Relaxed structures: amorphous Nb50Ta45Hf5 oxide

A learned potential made each cell by melting and quenching, and DFT then relaxed it at 0 K.

A cell of the glass, with its volume free (HfNb15O72Ta13), relaxed in r2SCAN+rVV10:
101
Lattice="11.8858 0 0 0 11.8858 0 0 0 11.8858" pbc="T T T"
O 11.718 1.708 0.025
O 0.484 4.647 0.124
O 2.471 2.665 0.306
O 4.723 10.245 0.305
Ta 11.815 11.655 0.358
O 8.936 5.598 0.472
Nb 3.625 8.322 0.464
O 1.797 0.179 0.606
O 2.078 7.303 0.605
O 9.249 8.233 0.665
O 9.897 0.041 0.787
Nb 8.399 1.174 0.757
O 7.217 10.014 0.82
O 11.427 6.96 0.91
O 8.756 2.866 1.311
Ta 7.59 4.533 1.372
Nb 5.971 11.275 1.634
O 4.397 0.637 1.725
Ta 9.78 6.729 1.8
Nb 2.696 1.428 1.851
O 0.098 10.514 1.858
O 6.532 5.932 2.15
O 7.392 0.482 2.274
O 4.14 8.283 2.296
O 6.609 3.328 2.69
O 1.427 2.747 2.803
O 2.189 5.669 2.759
O 8.81 5.224 2.901
O 1.203 8.411 3.042
O 1.902 0.221 3.139
O 3.881 2.861 3.077
O 8.664 7.758 3.058
O 5.57 10.365 3.24
O 11.109 6.489 3.401
Nb 1.221 10.355 3.447
Ta 2.277 4.111 3.759
Ta 7.474 6.52 3.812
Nb 0.934 6.769 3.899
Ta 5.445 3.372 4.098
Ta 4.574 8.928 4.071
O 2.917 9.93 4.135
O 6.165 7.81 4.292
O 6.113 5.079 4.732
O 1.098 4.955 4.919
O 3.634 7.201 4.878
O 0.089 10.438 4.931
O 3.832 4.313 5.051
O 5.997 2.121 5.389
O 8.517 6.225 5.456
O 0.824 7.718 5.641
O 9.917 8.516 5.77
Nb 4.609 6.032 5.921
O 4.636 9.443 6.008
Ta 11.61 9.095 6.278
O 6.076 6.803 6.833
Ta 9.631 6.823 6.819
O 5.205 0.02 7.106
Nb 5.957 1.865 7.3
O 10.464 5.199 7.4
O 3.679 5.788 7.492
O 4.01 2.252 7.704
O 6.412 3.649 7.728
Ta 4.957 10.17 7.675
O 6.78 9.423 7.827
O 0.008 10.246 7.792
O 11.113 7.874 7.861
O 7.457 0.961 8.044
O 8.458 7.008 8.195
Nb 6.589 7.691 8.494
O 4.716 8.075 8.749
O 3.348 10.404 8.708
Nb 10.232 4.729 9.246
O 6.066 5.855 9.392
Ta 11.404 9.234 9.387
Nb 3.669 2.455 9.491
O 1.87 2.862 9.536
O 8.4 4.303 9.531
Hf 3.93 6.195 9.502
O 5.8 2.088 9.629
Nb 6.542 4.058 9.714
O 5.616 10.996 9.676
O 11.244 3.342 9.765
Nb 7.245 0.465 9.931
O 4.365 4.178 9.924
O 9.716 8.927 9.971
O 2.124 5.827 10.186
O 10.942 6.068 10.211
O 0.686 8.109 10.24
O 7.065 8.105 10.404
O 8.278 10.892 10.353
O 3.497 0.814 10.479
Ta 3.874 10.878 10.508
O 11.74 10.745 10.632
O 8.468 1.662 10.698
O 2.687 9.492 11.12
Nb 0.869 3.063 11.205
O 4.482 7.127 11.294
Nb 8.225 9.164 11.334
Ta 0.741 6.529 11.363
O 6.657 4.05 11.638
O 6.591 0.575 11.844

A cell of the glass, with its volume free (Hf2Nb14O69Ta12), relaxed in r2SCAN+rVV10:
97
Lattice="11.1604 0 0 0 11.1604 0 0 0 11.1604" pbc="T T T"
Ta 5.654 1.257 0.182
O 4.798 10.765 0.192
O 1.169 8.669 0.49
Hf 3.012 9.962 0.521
O 8.593 8.821 0.736
O 5.915 3.277 0.761
O 6.705 6.855 0.795
O 1.262 1.897 0.851
O 0.021 4.563 0.977
Nb 10.586 9.175 1.026
Nb 1.6 3.625 1.214
O 3.601 3.804 1.445
O 3.518 8.043 1.373
O 1.875 5.981 1.496
O 10.24 7.201 1.799
Nb 7.792 7.644 2.143
O 5.216 1.427 2.212
O 2.962 10.914 2.332
Nb 5.167 3.583 2.599
Ta 0.028 5.776 2.557
O 10.932 9.961 2.645
Nb 3.26 6.824 2.767
O 6.254 8.597 2.842
O 9.924 4.314 2.886
O 4.535 5.492 3.011
O 7.995 6.094 3.047
O 1.522 3.914 3.261
O 6.819 3.797 3.45
Nb 3.87 0.687 3.605
O 1.454 6.899 3.589
O 8.752 8.681 3.555
O 4.085 2.791 3.955
O 9.108 0.215 4.129
Nb 8.532 4.452 4.095
O 3.757 7.967 4.215
Nb 9.961 9.757 4.413
O 10.525 5.976 4.518
O 4.817 10.538 4.497
O 2.343 1.28 4.623
Ta 5.537 8.536 4.559
O 8.899 2.761 4.863
Ta 2.161 3.196 4.967
O 6.186 6.864 5.057
O 0.42 8.763 5.135
O 1.937 5.252 5.525
Ta 0.698 6.943 5.491
O 8.176 5.262 5.756
Ta 9.006 1.16 5.886
O 0.63 2.899 6.037
O 9.154 8.817 6.1
O 6.428 9.206 6.112
O 10.424 10.949 6.201
O 7.353 0.546 6.319
O 3.399 3.561 6.428
Ta 6.52 5.702 6.629
O 2.34 7.362 6.609
O 4.89 1.152 6.712
O 4.638 6.063 6.862
O 6.111 3.856 7.007
Nb 5.836 10.679 7.122
O 10.866 7.094 7.196
Ta 2.906 5.403 7.301
O 9.533 2.146 7.407
O 4.079 9.663 7.409
Nb 10.224 9.314 7.494
Nb 4.813 2.662 7.819
Ta 11.015 3.289 7.807
O 1.217 4.68 7.989
O 1.038 9.423 7.986
O 7.216 6.58 8.085
Ta 2.709 8.626 8.089
O 9.795 4.674 8.258
O 3.075 1.82 8.47
O 9.101 10.51 8.481
O 3.96 4.28 8.74
O 6.547 10.656 8.749
O 2.8 6.714 8.825
Nb 10.298 6.378 8.989
O 9.689 8.237 9.102
O 0.386 2.236 9.239
O 5.696 2.203 9.436
O 7.057 8.506 9.907
Ta 2.088 1.762 10.041
O 6.115 4.997 10.018
O 3.158 8.739 9.986
O 0.527 6.449 10.132
Nb 7.124 6.549 10.108
Ta 8.176 10.021 10.116
O 8.889 6.062 10.317
O 2.017 11.1 10.427
O 2.253 3.826 10.537
Nb 4.43 4.132 10.663
Hf 2.356 6.99 10.838
O 10.04 10.424 10.936
O 7.351 0.336 11.048
O 3.869 1.998 10.954
O 3.992 5.853 11.099

A cell of the glass, with its volume free (HfNb14O72Ta14), relaxed in r2SCAN+rVV10:
101
Lattice="11.4837 0 0 0 11.4837 0 0 0 11.4837" pbc="T T T"
O 9.9 0.692 0.039
O 3.178 4.102 0.257
Nb 2.156 5.491 0.276
O 9.811 3.457 0.363
O 10.449 7.115 0.64
O 4.09 8.759 0.669
O 8.173 5.74 0.768
Ta 10.211 5.248 0.979
O 0.559 4.923 1.247
O 3.266 0.321 1.276
O 6.364 3.305 1.3
O 10.471 9.895 1.317
Nb 0.041 8.471 1.455
O 2.755 6.606 1.853
O 0.68 0.226 2.007
Hf 10.166 0.485 1.989
O 8.324 1.64 2.1
Ta 3.449 8.3 2.316
O 1.768 9.243 2.257
Nb 2.285 0.006 2.847
O 9.843 5.345 2.826
O 8.294 7.914 2.935
Nb 6.986 2.502 3.001
O 11.15 7.716 3.141
O 10.751 2.091 3.151
O 6.331 9.891 3.181
O 4.854 3.242 3.441
O 3.775 10.024 3.409
O 9.188 10.894 3.392
O 1.919 1.972 3.461
O 4.616 7.501 3.765
Ta 9.536 6.878 3.933
Ta 8.052 9.576 3.867
O 6.36 0.997 4.002
O 3.821 0.843 4.105
O 7.851 3.494 4.269
Nb 5.208 10.982 4.398
Nb 3.556 2.769 4.542
Ta 0.348 2.438 4.578
O 1.352 11.023 4.588
O 1.918 4.031 4.678
O 2.133 6.816 4.851
O 8.449 5.891 5.13
O 10.943 4.069 5.185
O 9.259 8.585 5.154
Nb 3.921 6.85 5.361
Ta 0.839 5.489 5.46
O 10.878 6.789 5.523
O 7.203 10.224 5.531
O 10.927 1.062 5.638
O 4.296 5.067 5.681
O 4.593 2.469 6.125
Ta 8.479 4.224 6.121
O 4.677 10.612 6.116
O 1.717 1.895 6.189
O 0.671 9.121 6.411
Ta 0.824 11.068 6.358
O 8.94 2.376 6.488
O 4.088 8.11 6.71
Nb 10.466 8.416 6.786
O 6.797 4.275 6.875
O 10.239 10.526 6.898
O 1.143 5.52 7.212
O 2.487 10.958 7.263
Ta 9.827 1.019 7.423
Ta 4.917 3.857 7.409
Nb 7.63 10.012 7.382
O 9.603 4.915 7.498
O 8.743 8.585 7.781
Nb 3.949 9.803 7.84
O 8.181 0.171 8.038
O 0.239 0.769 7.981
O 3.016 3.557 7.95
Nb 1.602 2.37 8.097
O 4.763 5.735 8.138
O 6.011 9.735 8.051
O 11.001 7.277 8.186
O 0.211 3.501 8.373
Ta 11.161 5.418 8.738
O 2.357 8.889 8.693
O 5.454 3.072 8.966
O 9.696 1.994 9.072
O 4.101 11.04 9.397
O 4.57 8.47 9.492
O 6.997 7.074 9.629
Nb 5.092 6.651 9.664
O 2.053 1.6 9.833
O 7.766 3.729 10.116
O 0.97 5.428 10.081
O 9.776 5.52 10.139
Ta 7.842 5.594 10.486
Nb 2.727 8.676 10.512
O 3.403 6.608 10.626
Ta 3.198 0.477 10.778
Ta 8.982 2.115 10.78
O 5.823 5.137 10.758
O 7.182 1.513 10.9
Nb 5.939 2.996 10.972
O 2.083 10.375 10.993
O 4.585 1.748 11.113
O 1.299 7.851 11.418

A cell of the glass, with its volume free (Hf2Nb14O69Ta12), relaxed in r2SCAN+rVV10:
97
Lattice="11.0605 0 0 0 11.0605 0 0 0 11.0605" pbc="T T T"
Nb 8.687 2.881 0.176
Hf 4.213 7.604 0.169
O 7.77 4.7 0.306
O 2.816 9.335 0.454
O 0.708 7.781 0.708
O 7.229 1.998 0.899
O 2.165 2.804 1.147
O 6.177 6.699 1.091
O 3.746 5.819 1.319
O 10.401 9.878 1.256
O 10.008 2.695 1.408
Nb 4.089 3.872 1.665
Nb 8.005 6.208 1.746
Nb 1.364 9.385 1.725
O 1.384 0.222 1.77
O 4.871 2.117 1.904
O 4.427 8.212 2.085
O 8.516 8.103 2.154
O 9.274 5.118 2.438
Ta 6.517 1.394 2.619
O 5.531 4.526 2.572
O 5.546 10.731 2.621
O 8.071 11.055 2.627
Nb 2.05 1.664 2.843
Nb 9.258 9.672 2.758
Ta 5.198 6.542 2.888
O 0.043 8.5 3.157
O 7.975 2.681 3.339
O 3.014 3.503 3.304
O 2.421 9.196 3.265
Hf 10.047 3.423 3.351
O 0.585 4.695 3.377
O 7.095 6.253 3.459
Nb 4.26 9.801 3.567
O 3.202 0.533 3.703
O 0.52 2.039 3.759
O 3.777 5.947 4.025
O 5.344 8.071 4.188
Nb 2.125 5.018 4.337
O 6.068 1.763 4.466
O 9.789 9.842 4.67
O 1.385 6.754 4.974
Nb 11.044 7.926 4.954
O 9.153 4.105 5.058
O 9.544 6.872 5.147
O 9.097 1.316 5.155
O 7.363 9.635 5.233
Nb 7.576 2.591 5.338
O 4.641 10.082 5.382
O 6.783 4.27 5.826
O 2.063 4.078 5.883
Ta 8.172 5.633 5.89
Ta 5.897 8.618 5.965
Ta 8.675 10.751 6.055
O 6.9 7.019 6.168
O 0.357 8.871 6.548
O 7.078 0.774 6.607
O 4.309 7.74 6.807
O 8.47 2.732 7.26
O 10.23 0.554 7.491
O 0.067 3.546 7.54
O 3.921 4.964 7.588
O 8.77 5.575 7.634
O 8.916 9.637 7.644
O 1.707 6.263 7.75
O 6.242 9.517 7.696
Nb 1.711 4.311 7.843
O 1.616 10.563 7.977
Ta 5.782 0.502 8.071
Ta 3.457 6.851 8.15
Ta 10.88 9.773 8.133
Nb 9.84 2.302 8.349
O 5.464 2.362 8.287
O 2.904 2.861 8.494
O 4.126 10.773 8.492
Ta 4.824 4.019 8.988
O 10.481 7.982 8.955
O 6.592 4.648 9.09
O 7.402 7.296 9.115
O 3.112 8.281 9.386
O 6.756 0.117 9.532
Ta 8.216 5.569 9.53
Nb 7.104 9.124 9.477
Nb 2.593 10.283 9.541
O 9.416 4.009 9.615
O 0.401 1.97 9.732
O 4.419 6.133 9.694
O 1.521 4.456 9.766
O 8.9 1.59 9.875
O 0.478 9.895 10.007
Ta 1.99 2.615 10.29
O 2.802 0.823 10.435
O 5.645 8.841 10.534
O 8.619 9.391 10.538
O 4.175 3.567 10.706
Ta 10.26 8.337 10.782
O 9.161 6.695 10.969

A cell of the glass, with its volume free (HfNb15O72Ta13), relaxed in r2SCAN+rVV10:
101
Lattice="11.2189 0 0 0 11.2189 0 0 0 11.2189" pbc="T T T"
Nb 6.734 1.631 0.041
O 6.118 11.028 0.021
O 6.998 8.102 0.182
O 4.883 2.652 0.45
O 2.198 3.652 0.368
O 7.458 3.372 0.546
O 1.772 0.74 0.56
O 1.877 9.07 0.64
O 10.955 2.676 0.695
O 4.796 8.705 0.918
O 10.305 7.712 0.969
O 8.573 9.771 1.119
Nb 0.404 6.436 1.284
O 2.233 6.617 1.412
Nb 1.441 2.281 1.48
O 8.022 5.747 1.55
O 11.046 10.546 1.617
Nb 3.3 8.224 1.773
O 6.31 1.628 2.156
Ta 4.886 2.998 2.224
O 3.105 2.546 2.637
Nb 9.446 10.364 2.599
O 5.631 4.712 2.73
O 8.701 0.811 2.763
O 11.101 5.361 2.754
O 4.174 6.851 2.934
O 0.491 7.807 3.15
O 0.445 1.947 3.195
Ta 7.468 5.397 3.279
O 3.156 9.263 3.318
O 8.084 3.666 3.622
O 8.532 9.07 3.693
Hf 7.451 1.839 3.855
O 6.669 7.122 4.087
O 5.293 2.338 4.232
O 9.019 6.244 4.223
Nb 10.997 6.658 4.299
O 10.468 10.713 4.408
Nb 4.691 6.158 4.532
O 3.15 0.198 4.834
O 3.375 4.899 4.916
Nb 0.101 1.922 5.04
O 2.063 2.607 5.093
O 6.277 4.992 5.186
Ta 8.12 7.946 5.185
Nb 3.417 9.463 5.226
Ta 3.835 1.83 5.327
O 9.355 1.937 5.341
O 1.097 5.987 5.418
O 5.249 9.998 5.404
O 4.044 7.616 5.477
O 10.121 8.108 5.552
O 1.442 9.13 5.572
O 7.154 0.959 5.651
O 0.116 3.606 5.957
Nb 11.087 9.974 5.957
O 0.643 0.577 6.229
Ta 1.908 4.361 6.157
O 7.576 9.363 6.333
O 7.766 6.712 6.673
O 4.791 0.999 6.821
O 3.548 3.152 6.843
Ta 6.324 10.73 6.818
O 8.603 4.025 6.907
Ta 8.292 2.157 6.976
Ta 6.946 5.057 7.035
O 3.239 9.762 7.149
O 6.41 2.987 7.235
O 5.077 5.555 7.484
O 10.117 10.246 7.625
O 1.868 4.924 7.924
O 7.741 0.423 7.952
O 9.67 1.812 8.261
Ta 4.721 2.545 8.357
O 5.565 10.262 8.486
Nb 3.322 10.583 8.791
O 6.939 5.056 9.015
O 3.559 1.235 9.079
O 5.558 7.702 9.246
Nb 9.279 10.997 9.17
O 0.716 3.233 9.409
O 3.929 3.921 9.387
Nb 4.971 5.983 9.388
O 1.574 10.361 9.354
O 6.142 2.058 9.542
O 7.929 9.619 9.663
Ta 2.035 4.656 9.91
O 9.171 3.998 10.039
O 3.155 6.246 9.958
O 10.822 0.616 10.123
Nb 10.35 2.599 10.09
O 3.921 9.563 10.169
O 8.803 6.575 10.318
O 10.34 9.491 10.258
Ta 5.866 9.312 10.429
O 8.458 1.14 10.554
O 0.579 5.625 10.791
Ta 7.671 5.057 10.889
Nb 8.832 8.315 11.004
O 5.796 5.54 11.069
Ta 0.714 10.356 11.133

A cell of the glass, with its volume free (HfNb14O72Ta14), relaxed in r2SCAN+rVV10:
101
Lattice="11.6297 0 0 0 11.6297 0 0 0 11.6297" pbc="T T T"
O 1.714 11.41 0.099
O 2.883 5.237 0.212
Ta 10.098 10.268 0.193
O 9.345 0.36 0.309
O 0.739 4.165 0.401
Nb 7.847 8.042 0.569
O 11.238 8.539 0.734
O 6.288 9.029 0.827
O 8.2 4.369 0.875
Hf 8.503 2.024 0.994
O 5.328 4.649 0.995
O 4.037 10.476 1.634
Nb 6.887 5.38 1.765
Nb 2.22 10.959 1.794
Ta 1.76 5.02 1.861
O 8.948 9.472 1.9
O 11.123 10.971 1.974
O 7.924 6.986 2.147
O 7.121 1.014 2.204
O 0.105 5.948 2.229
O 2.282 7.006 2.169
Nb 0.367 7.851 2.231
O 5.202 7.085 2.422
Nb 5.188 9.167 2.43
O 1.551 9.429 2.54
O 9.387 2.5 2.71
O 1.255 3.392 2.798
O 2.116 0.775 2.941
O 3.302 4.958 3.092
Nb 10.072 10.239 3.267
O 6.681 4.716 3.514
O 10.773 8.368 3.518
O 6.395 10.087 3.451
Ta 3.684 6.775 3.63
O 3.896 8.724 3.757
Ta 6.784 0.373 3.901
O 8.88 11.592 3.87
Nb 1.258 2.099 4.107
O 11.264 1.362 4.291
O 4.989 0.81 4.371
Ta 9.346 2.026 4.543
O 7.457 2.071 4.678
O 2.1 6.971 4.905
O 11.118 10.436 4.999
O 4.912 6.226 5.083
O 4.925 3.236 5.319
O 9.945 3.65 5.309
Nb 5.99 4.732 5.3
O 2.456 1.38 5.512
O 0.996 3.525 5.478
O 7.145 11.341 5.843
Ta 4.204 1.516 5.98
O 7.715 4.839 6.098
O 9.374 1.04 6.307
Nb 11.261 3.866 6.676
Ta 1.61 6.833 6.67
O 0.2 8.222 6.75
Ta 11.136 9.93 6.764
O 2.849 5.305 6.986
O 4.567 11.57 6.965
O 0.17 5.601 7.158
O 9.322 9.919 7.273
Nb 8.229 11.498 7.312
O 5.686 4.766 7.5
O 4.052 2.609 7.651
O 2.71 7.862 7.752
O 0.085 2.55 7.881
O 0.531 10.981 7.891
O 9.44 3.454 7.979
Ta 7.689 4.314 7.951
Nb 3.859 4.396 8.231
O 6.954 2.457 8.28
O 6.755 11.095 8.499
O 8.582 5.778 8.802
Nb 4.845 11.109 8.78
O 9.292 0.731 8.905
O 2.927 0.016 9.095
Ta 10.368 2.13 9.301
O 2.163 4.027 9.257
O 4.163 6.178 9.345
O 4.516 9.34 9.273
Ta 3.076 8.05 9.684
Ta 1.233 11.274 9.767
O 10.89 4.839 9.897
O 5.116 0.903 9.993
Ta 6.033 2.558 9.992
O 7.273 4.232 9.976
O 1.899 9.411 10.021
O 0.261 1.311 10.066
O 4.692 3.909 10.115
O 1.537 6.768 10.056
O 11.137 10.402 10.331
Nb 1.103 4.997 10.391
Ta 9.039 5.013 10.555
O 9.501 2.94 10.845
O 8.71 9.271 11.007
Nb 4.654 5.848 11.229
O 9.123 6.638 11.388
O 3.932 7.608 11.388
O 6.822 2.176 11.567
O 6.501 6.588 11.589
